Relaxed structures from a DFT study of EtNH2 adsorbed on β-Si3N4(0001) with 6.0 NH2 and 6.0 NH per nm²

They can include metastable forms and reference structures, such as a clean host or a free molecule. Learned potentials proposed many of the starting structures, and made any amorphous part.

A slab (C2H52N70Si45), relaxed in r2SCAN+rVV10 with the first 60 atoms held:
169
Lattice="13.1581 0 0 -6.5791 11.3953 0 0 0 30" pbc="T T F"
H 10.907 0.976 5
H 6.859 1.361 5
H 1.971 1.461 5
H 4.328 4.775 5
H 0.28 5.159 5
H 8.55 5.26 5
H -2.251 8.573 5
H 6.859 8.957 5
H 1.971 9.058 5
H 4.546 1.866 5.36
H -0.657 2.727 5.36
H 9.268 3.005 5.359
H -2.033 5.664 5.36
H 5.922 6.525 5.36
H 2.689 6.803 5.359
H 4.546 9.463 5.36
H -0.657 10.323 5.36
H -3.89 10.602 5.359
N 8.772 0 6.197
Si 10.487 0.212 6.197
Si 7.731 1.379 6.197
Si 1.52 2.207 6.197
N -0.203 2.392 6.197
N 4.609 2.426 6.197
N 8.752 2.779 6.197
N 2.193 3.798 6.197
Si 3.908 4.011 6.197
Si 1.152 5.177 6.197
Si 8.099 6.006 6.197
N -1.97 6.225 6.197
N 6.376 6.191 6.197
N 2.173 6.577 6.197
N -4.386 7.597 6.197
Si -2.672 7.809 6.197
Si 7.731 8.975 6.197
Si 1.52 9.804 6.197
N -0.203 9.989 6.197
N 4.609 10.023 6.197
N -4.406 10.375 6.197
N 4.386 0 7.649
N 10.985 1.02 7.649
N 1.97 1.372 7.649
N 6.782 1.406 7.649
Si 5.059 1.591 7.649
Si -1.152 2.42 7.649
Si 9.251 3.586 7.649
N -2.193 3.799 7.649
N 4.406 4.818 7.649
N 0.203 5.205 7.649
N 8.549 5.171 7.649
Si -1.52 5.389 7.649
Si 5.427 6.218 7.649
Si 2.672 7.384 7.649
N 4.386 7.597 7.649
N -2.173 8.617 7.649
N 1.97 8.969 7.649
N 6.782 9.003 7.649
Si 5.059 9.188 7.649
Si -1.152 10.017 7.649
Si -3.908 11.183 7.649
N 8.772 0 9.131
Si 10.493 0.2 9.102
Si 7.739 1.391 9.101
Si 1.506 2.208 9.101
N -0.219 2.392 9.095
N 4.617 2.413 9.094
N 8.76 2.793 9.095
N 2.193 3.798 9.13
Si 3.914 3.999 9.103
Si 1.159 5.189 9.102
Si 8.085 6.006 9.102
N -1.962 6.212 9.095
N 6.36 6.19 9.095
N 2.181 6.59 9.095
N -4.386 7.597 9.131
Si -2.665 7.797 9.102
Si 7.738 8.987 9.102
Si 1.506 9.804 9.102
N -0.219 9.988 9.095
N 4.617 10.01 9.095
N -4.398 10.388 9.095
N 4.386 0 10.649
N 10.99 1.002 10.556
N 1.951 1.374 10.555
N 6.795 1.421 10.555
Si 5.076 1.586 10.554
Si -1.165 2.409 10.556
Si 9.246 3.603 10.556
N -2.194 3.8 10.648
N 4.413 4.799 10.559
N 0.216 5.219 10.557
N 8.53 5.175 10.557
Si -1.504 5.387 10.557
Si 5.416 6.206 10.558
Si 2.668 7.399 10.558
N 4.386 7.596 10.649
N -2.169 8.599 10.557
N 1.952 8.972 10.557
N 6.795 9.017 10.557
Si 5.075 9.183 10.557
Si -1.163 10.004 10.556
Si -3.912 11.197 10.555
N -0.162 2.421 11.939
N 4.556 2.447 11.937
N 8.755 2.725 11.937
N 6.421 6.218 11.94
N -2.015 6.252 11.94
N 2.175 6.522 11.94
N -0.157 10.016 11.938
N 4.563 10.049 11.939
N -4.404 10.323 11.939
Si 10.477 0.226 12.02
Si 7.727 1.362 12.016
Si 1.532 2.211 12.013
Si 3.895 4.026 12.024
Si 1.144 5.161 12.021
Si 8.116 6.008 12.021
Si -2.681 7.824 12.02
Si 7.723 8.96 12.02
Si 1.538 9.804 12.02
N 2.191 3.796 12.175
N -4.386 7.598 12.184
N 2.194 11.394 12.183
H 4.116 1.802 12.592
H 9.511 2.679 12.619
H -0.497 3.104 12.618
H -2.429 5.619 12.624
H 2.929 6.475 12.625
H 6.08 6.894 12.623
H 4.146 9.416 12.621
H -3.647 10.275 12.62
H -0.497 10.694 12.62
N 10.914 1.129 13.428
N 6.721 1.295 13.421
N 2.081 1.379 13.433
N 4.33 4.914 13.438
N 0.149 5.084 13.431
N 8.679 5.175 13.427
N -2.241 8.728 13.427
N 6.723 8.891 13.428
N 2.099 8.974 13.428
H 1.752 0.429 13.544
H 6.06 2.047 13.548
H 11.892 1.342 13.56
H 8.368 4.223 13.559
H 5.307 5.135 13.565
H -0.515 5.831 13.576
H 1.793 8.022 13.565
H -1.258 8.921 13.563
H 6.054 9.635 13.564
H 10.485 0.806 14.283
H 7.204 1.073 14.28
H 1.928 1.918 14.277
H 3.912 4.567 14.293
H 0.653 4.866 14.28
H 8.615 5.709 14.283
H -2.674 8.406 14.282
H 7.215 8.672 14.284
H 2.042 9.509 14.283
H 4.021 2.151 14.736
H -1.928 11.122 15.128
N 4.051 2.385 15.725
H 4.996 2.705 15.912
C -1.871 11.389 16.186
H 2.749 0.873 16.295
H 5.747 0.248 16.415
C 3.784 1.167 16.493
H -2.138 10.508 16.776
H 3.833 1.422 17.556

A slab (C2H52N70Si45), relaxed in r2SCAN+rVV10 with the first 60 atoms held:
169
Lattice="13.1581 0 0 -6.5791 11.3953 0 0 0 30" pbc="T T F"
H 10.907 0.976 5
H 6.859 1.361 5
H 1.971 1.461 5
H 4.328 4.775 5
H 0.28 5.159 5
H 8.55 5.26 5
H -2.251 8.573 5
H 6.859 8.957 5
H 1.971 9.058 5
H 4.546 1.866 5.36
H -0.657 2.727 5.36
H 9.268 3.005 5.359
H -2.033 5.664 5.36
H 5.922 6.525 5.36
H 2.689 6.803 5.359
H 4.546 9.463 5.36
H -0.657 10.323 5.36
H -3.89 10.602 5.359
N 8.772 0 6.197
Si 10.487 0.212 6.197
Si 7.731 1.379 6.197
Si 1.52 2.207 6.197
N -0.203 2.392 6.197
N 4.609 2.426 6.197
N 8.752 2.779 6.197
N 2.193 3.798 6.197
Si 3.908 4.011 6.197
Si 1.152 5.177 6.197
Si 8.099 6.006 6.197
N -1.97 6.225 6.197
N 6.376 6.191 6.197
N 2.173 6.577 6.197
N -4.386 7.597 6.197
Si -2.672 7.809 6.197
Si 7.731 8.975 6.197
Si 1.52 9.804 6.197
N -0.203 9.989 6.197
N 4.609 10.023 6.197
N -4.406 10.375 6.197
N 4.386 0 7.649
N 10.985 1.02 7.649
N 1.97 1.372 7.649
N 6.782 1.406 7.649
Si 5.059 1.591 7.649
Si -1.152 2.42 7.649
Si 9.251 3.586 7.649
N -2.193 3.799 7.649
N 4.406 4.818 7.649
N 0.203 5.205 7.649
N 8.549 5.171 7.649
Si -1.52 5.389 7.649
Si 5.427 6.218 7.649
Si 2.672 7.384 7.649
N 4.386 7.597 7.649
N -2.173 8.617 7.649
N 1.97 8.969 7.649
N 6.782 9.003 7.649
Si 5.059 9.188 7.649
Si -1.152 10.017 7.649
Si -3.908 11.183 7.649
Si 10.491 0.2 9.101
Si 7.737 1.388 9.107
Si 1.505 2.207 9.101
N -0.218 2.388 9.094
N 4.619 2.413 9.097
N 8.758 2.791 9.09
N 2.192 3.797 9.132
Si 3.914 3.998 9.102
Si 1.16 5.189 9.102
Si 8.083 6.008 9.101
N -1.961 6.214 9.092
N 6.358 6.192 9.096
N 2.18 6.592 9.096
N -4.388 7.599 9.13
Si -2.668 7.798 9.1
Si 7.736 8.989 9.103
Si 1.506 9.806 9.103
N -0.221 9.988 9.1
N 4.617 10.01 9.095
N -4.397 10.39 9.098
N 2.193 11.394 9.124
Si 9.249 3.603 10.545
Si -1.503 5.377 10.546
N 10.987 0.999 10.555
N 1.951 1.376 10.559
N 6.803 1.416 10.564
Si 5.087 1.591 10.559
Si -1.168 2.402 10.553
N -2.191 3.795 10.632
N 4.402 4.807 10.554
N 0.217 5.219 10.555
N 8.532 5.177 10.552
Si 5.41 6.21 10.555
Si 2.662 7.404 10.559
N -2.175 8.599 10.56
N 1.944 8.976 10.56
N 6.794 9.019 10.559
Si 5.072 9.189 10.56
Si -1.167 10.006 10.558
Si -3.91 11.2 10.558
N 4.387 0.003 10.66
N 4.382 7.601 10.652
N -0.163 2.42 11.934
N 4.559 2.468 11.927
N 8.763 2.739 11.924
N -2.026 6.231 11.928
N 6.417 6.216 11.936
N 2.168 6.528 11.942
N -0.169 9.999 11.949
N 4.561 10.056 11.941
N -4.401 10.316 11.94
Si 10.464 0.232 12.022
Si 7.733 1.385 12.049
Si 1.53 2.216 12.013
Si 3.891 4.034 12.019
Si 1.139 5.165 12.021
Si 8.11 5.998 12.019
Si -2.687 7.801 12.007
Si 7.722 8.954 12.021
Si 1.532 9.811 12.025
N 8.76 0 12.166
N 2.188 3.802 12.19
N 8.768 7.591 12.184
H 9.501 2.72 12.624
H -0.513 3.085 12.622
H -2.448 5.596 12.605
H 2.924 6.486 12.625
H 6.077 6.889 12.622
H 4.147 9.424 12.625
H -3.66 10.289 12.637
H 4.255 1.849 12.67
H -0.593 10.524 12.707
N 10.888 1.133 13.428
N 2.036 1.362 13.446
N 4.333 4.933 13.427
N 0.137 5.094 13.429
N 8.667 5.172 13.432
N 6.725 8.893 13.43
N 2.087 8.988 13.438
H 1.631 0.437 13.533
N 6.899 1.566 13.531
H 6.289 2.375 13.527
N -2.205 8.626 13.464
H 11.858 1.324 13.626
H 8.363 4.219 13.577
H 5.312 5.137 13.568
H -0.544 5.829 13.554
H 1.784 8.037 13.588
H -1.201 8.706 13.577
H 6.048 9.631 13.561
H 6.373 0.815 13.975
H 3.868 0.437 14.231
H 10.349 0.933 14.257
H 1.845 1.901 14.283
H 3.893 4.624 14.282
H 0.635 4.901 14.287
H 8.591 5.712 14.283
H -2.6 8.155 14.271
H 7.212 8.674 14.287
H 2.05 9.536 14.286
H -2.187 10.42 14.812
N 4.562 0.024 14.856
H 4.025 2.569 15.492
H 5.688 2.229 15.967
C 4.337 0.559 16.2
C 4.644 2.046 16.226
H 3.306 0.394 16.555
H 4.995 0.034 16.897
H 4.443 2.478 17.208

A slab (C2H52N70Si45), relaxed in r2SCAN+rVV10 with the first 60 atoms held:
169
Lattice="13.1581 0 0 -6.5791 11.3953 0 0 0 30" pbc="T T F"
H 10.907 0.976 5
H 6.859 1.361 5
H 1.971 1.461 5
H 4.328 4.775 5
H 0.28 5.159 5
H 8.55 5.26 5
H -2.251 8.573 5
H 6.859 8.957 5
H 1.971 9.058 5
H 4.546 1.866 5.36
H -0.657 2.727 5.36
H 9.268 3.005 5.359
H -2.033 5.664 5.36
H 5.922 6.525 5.36
H 2.689 6.803 5.359
H 4.546 9.463 5.36
H -0.657 10.323 5.36
H -3.89 10.602 5.359
N 8.772 0 6.197
Si 10.487 0.212 6.197
Si 7.731 1.379 6.197
Si 1.52 2.207 6.197
N -0.203 2.392 6.197
N 4.609 2.426 6.197
N 8.752 2.779 6.197
N 2.193 3.798 6.197
Si 3.908 4.011 6.197
Si 1.152 5.177 6.197
Si 8.099 6.006 6.197
N -1.97 6.225 6.197
N 6.376 6.191 6.197
N 2.173 6.577 6.197
N -4.386 7.597 6.197
Si -2.672 7.809 6.197
Si 7.731 8.975 6.197
Si 1.52 9.804 6.197
N -0.203 9.989 6.197
N 4.609 10.023 6.197
N -4.406 10.375 6.197
N 4.386 0 7.649
N 10.985 1.02 7.649
N 1.97 1.372 7.649
N 6.782 1.406 7.649
Si 5.059 1.591 7.649
Si -1.152 2.42 7.649
Si 9.251 3.586 7.649
N -2.193 3.799 7.649
N 4.406 4.818 7.649
N 0.203 5.205 7.649
N 8.549 5.171 7.649
Si -1.52 5.389 7.649
Si 5.427 6.218 7.649
Si 2.672 7.384 7.649
N 4.386 7.597 7.649
N -2.173 8.617 7.649
N 1.97 8.969 7.649
N 6.782 9.003 7.649
Si 5.059 9.188 7.649
Si -1.152 10.017 7.649
Si -3.908 11.183 7.649
N 8.772 0 9.125
Si 10.492 0.2 9.101
Si 7.738 1.39 9.101
Si 1.506 2.208 9.102
N -0.219 2.393 9.095
N 4.616 2.413 9.096
N 8.76 2.793 9.095
N 2.193 3.799 9.131
Si 3.914 3.999 9.102
Si 1.159 5.188 9.102
Si 8.085 6.006 9.102
N -1.962 6.211 9.095
N 6.359 6.19 9.096
N 2.181 6.589 9.095
N -4.386 7.597 9.131
Si -2.665 7.797 9.101
Si 7.738 8.987 9.102
Si 1.506 9.805 9.101
N -0.219 9.988 9.095
N 4.618 10.01 9.095
N -4.399 10.39 9.095
N 4.386 0.001 10.65
N 10.991 1.004 10.553
N 1.953 1.378 10.557
N 6.794 1.42 10.553
Si 5.076 1.588 10.558
Si -1.163 2.408 10.557
Si 9.245 3.601 10.558
N 4.409 4.802 10.558
N 0.216 5.216 10.557
N 8.532 5.175 10.557
Si -1.504 5.385 10.557
Si 5.415 6.207 10.557
Si 2.666 7.4 10.557
N -2.17 8.6 10.556
N 1.953 8.972 10.553
N 6.795 9.016 10.557
Si 5.075 9.184 10.557
Si -1.163 10.005 10.556
Si -3.911 11.2 10.557
N -2.194 3.798 10.651
N 4.385 7.597 10.65
N -0.16 2.413 11.942
N 4.571 2.456 11.942
N 8.746 2.728 11.941
N 6.421 6.219 11.939
N -2.016 6.251 11.939
N 2.167 6.53 11.942
N -0.16 10.009 11.938
N 4.565 10.05 11.94
N -4.404 10.322 11.939
Si 10.472 0.227 12.012
Si 7.723 1.359 12.015
Si 1.536 2.209 12.02
Si 3.898 4.025 12.021
Si 1.144 5.163 12.02
Si 8.116 6.008 12.019
Si -2.681 7.824 12.018
Si 7.725 8.96 12.018
Si 1.537 9.805 12.015
N 2.193 3.799 12.185
N -4.385 7.597 12.184
N 2.192 11.394 12.152
H 4.168 1.822 12.631
H 9.501 2.678 12.624
H -0.505 3.081 12.63
H -2.434 5.618 12.621
H 2.915 6.5 12.633
H 6.081 6.896 12.622
H 4.132 9.418 12.613
H -3.646 10.277 12.62
H -0.495 10.689 12.619
N 10.887 1.119 13.436
N 6.745 1.262 13.437
N 2.098 1.377 13.43
N 4.337 4.928 13.431
N 0.143 5.091 13.43
N 8.676 5.176 13.429
N -2.241 8.724 13.429
N 6.724 8.896 13.427
N 2.1 9.013 13.443
H 6.061 9.649 13.545
H 1.783 0.426 13.56
H 11.867 1.295 13.605
H 6.103 2.014 13.637
H 8.365 4.224 13.557
H 5.318 5.129 13.562
H -0.522 5.84 13.562
H 1.764 8.079 13.631
H -1.26 8.931 13.556
H 10.428 0.744 14.257
H 7.256 0.958 14.255
H 2.021 1.913 14.284
H 3.91 4.595 14.284
H 0.645 4.886 14.283
H 8.599 5.711 14.282
H -2.664 8.388 14.282
H 7.225 8.708 14.284
H 2.046 9.618 14.257
H 4.318 9.669 15.083
N 2.224 11.002 16.143
C 4.382 9.845 16.157
H 4.927 10.779 16.323
H 9.235 0.498 16.369
H 1.288 11.037 16.531
H 2.462 8.979 16.554
H 4.961 9.035 16.604
C 2.993 9.913 16.761
H 3.063 10.005 17.854

A slab (C2H52N70Si45), relaxed in r2SCAN+rVV10 with the first 60 atoms held:
169
Lattice="13.1581 0 0 -6.5791 11.3953 0 0 0 30" pbc="T T F"
H 10.907 0.976 5
H 6.859 1.361 5
H 1.971 1.461 5
H 4.328 4.775 5
H 0.28 5.159 5
H 8.55 5.26 5
H -2.251 8.573 5
H 6.859 8.957 5
H 1.971 9.058 5
H 4.546 1.866 5.36
H -0.657 2.727 5.36
H 9.268 3.005 5.359
H -2.033 5.664 5.36
H 5.922 6.525 5.36
H 2.689 6.803 5.359
H 4.546 9.463 5.36
H -0.657 10.323 5.36
H -3.89 10.602 5.359
N 8.772 0 6.197
Si 10.487 0.212 6.197
Si 7.731 1.379 6.197
Si 1.52 2.207 6.197
N -0.203 2.392 6.197
N 4.609 2.426 6.197
N 8.752 2.779 6.197
N 2.193 3.798 6.197
Si 3.908 4.011 6.197
Si 1.152 5.177 6.197
Si 8.099 6.006 6.197
N -1.97 6.225 6.197
N 6.376 6.191 6.197
N 2.173 6.577 6.197
N -4.386 7.597 6.197
Si -2.672 7.809 6.197
Si 7.731 8.975 6.197
Si 1.52 9.804 6.197
N -0.203 9.989 6.197
N 4.609 10.023 6.197
N -4.406 10.375 6.197
N 4.386 0 7.649
N 10.985 1.02 7.649
N 1.97 1.372 7.649
N 6.782 1.406 7.649
Si 5.059 1.591 7.649
Si -1.152 2.42 7.649
Si 9.251 3.586 7.649
N -2.193 3.799 7.649
N 4.406 4.818 7.649
N 0.203 5.205 7.649
N 8.549 5.171 7.649
Si -1.52 5.389 7.649
Si 5.427 6.218 7.649
Si 2.672 7.384 7.649
N 4.386 7.597 7.649
N -2.173 8.617 7.649
N 1.97 8.969 7.649
N 6.782 9.003 7.649
Si 5.059 9.188 7.649
Si -1.152 10.017 7.649
Si -3.908 11.183 7.649
N 8.772 0 9.13
Si 10.492 0.2 9.102
Si 7.738 1.391 9.102
Si 1.505 2.208 9.102
N -0.22 2.391 9.096
N 4.617 2.413 9.095
N 8.76 2.793 9.094
N 2.192 3.798 9.131
Si 3.913 3.998 9.102
Si 1.159 5.189 9.102
Si 8.085 6.006 9.102
N -1.962 6.211 9.095
N 6.36 6.19 9.095
N 2.181 6.59 9.095
N -4.387 7.597 9.132
Si -2.666 7.797 9.101
Si 7.737 8.988 9.102
Si 1.506 9.805 9.102
N -0.219 9.988 9.095
N 4.618 10.01 9.095
N -4.398 10.389 9.096
N 10.988 1.002 10.557
N 1.952 1.376 10.557
N 6.796 1.421 10.555
Si 5.077 1.588 10.557
Si -1.165 2.406 10.558
Si 9.245 3.6 10.557
N 10.964 3.797 10.649
N 4.409 4.804 10.555
N 0.214 5.218 10.556
N 8.532 5.176 10.557
Si -1.505 5.383 10.555
Si 5.416 6.208 10.556
Si 2.668 7.4 10.556
N 4.386 7.598 10.649
N -2.169 8.6 10.555
N 1.953 8.973 10.555
N 6.795 9.018 10.557
Si 5.074 9.185 10.558
Si -1.162 10.005 10.556
Si -3.912 11.199 10.557
N 4.386 0 10.654
N -0.158 2.417 11.94
N 4.556 2.457 11.933
N 8.748 2.727 11.939
N -2.019 6.248 11.937
N 6.422 6.218 11.938
N 2.172 6.525 11.938
N -0.158 10.012 11.938
N 4.561 10.051 11.939
N -4.406 10.321 11.941
Si 10.472 0.228 12.021
Si 7.72 1.363 12.025
Si 1.537 2.211 12.018
Si 3.894 4.029 12.017
Si 1.142 5.163 12.019
Si 8.116 6.006 12.02
Si -2.682 7.82 12.014
Si 7.721 8.958 12.021
Si 1.538 9.804 12.019
N 8.768 -0.001 12.181
N 2.19 3.801 12.183
N -4.385 7.598 12.186
H 4.146 1.825 12.618
H 9.5 2.686 12.625
H -0.5 3.091 12.624
H -2.439 5.615 12.617
H 2.928 6.482 12.621
H 6.08 6.893 12.621
H 4.147 9.419 12.624
H -3.651 10.283 12.624
H -0.489 10.704 12.608
N 10.908 1.131 13.428
N 6.708 1.294 13.411
N 2.1 1.382 13.431
N 4.335 4.929 13.426
N 0.142 5.092 13.428
N 8.678 5.177 13.429
N -2.218 8.708 13.432
N 6.718 8.884 13.426
N 2.096 8.975 13.43
H -1.222 8.853 13.545
H 1.774 0.436 13.568
H 11.886 1.328 13.577
H 6.039 2.031 13.571
H 8.364 4.227 13.568
H 5.314 5.13 13.567
H -0.529 5.835 13.562
H 1.784 8.023 13.56
H 6.05 9.627 13.569
H 10.452 0.832 14.278
H 7.061 0.898 14.268
H 2.004 1.923 14.28
H 3.892 4.62 14.28
H 0.638 4.883 14.283
H 8.614 5.715 14.282
H -2.619 8.325 14.278
H 7.2 8.647 14.281
H 2.008 9.51 14.283
H -1.874 10.847 14.588
H -4.233 10.051 15.156
H 4.549 0.757 15.525
N -1.717 11.186 15.534
H 2.138 0.04 16.227
C -4.039 10.421 16.166
H -2.171 9.38 16.445
C -2.541 10.411 16.459
H -4.592 9.797 16.875
H -2.359 10.782 17.471
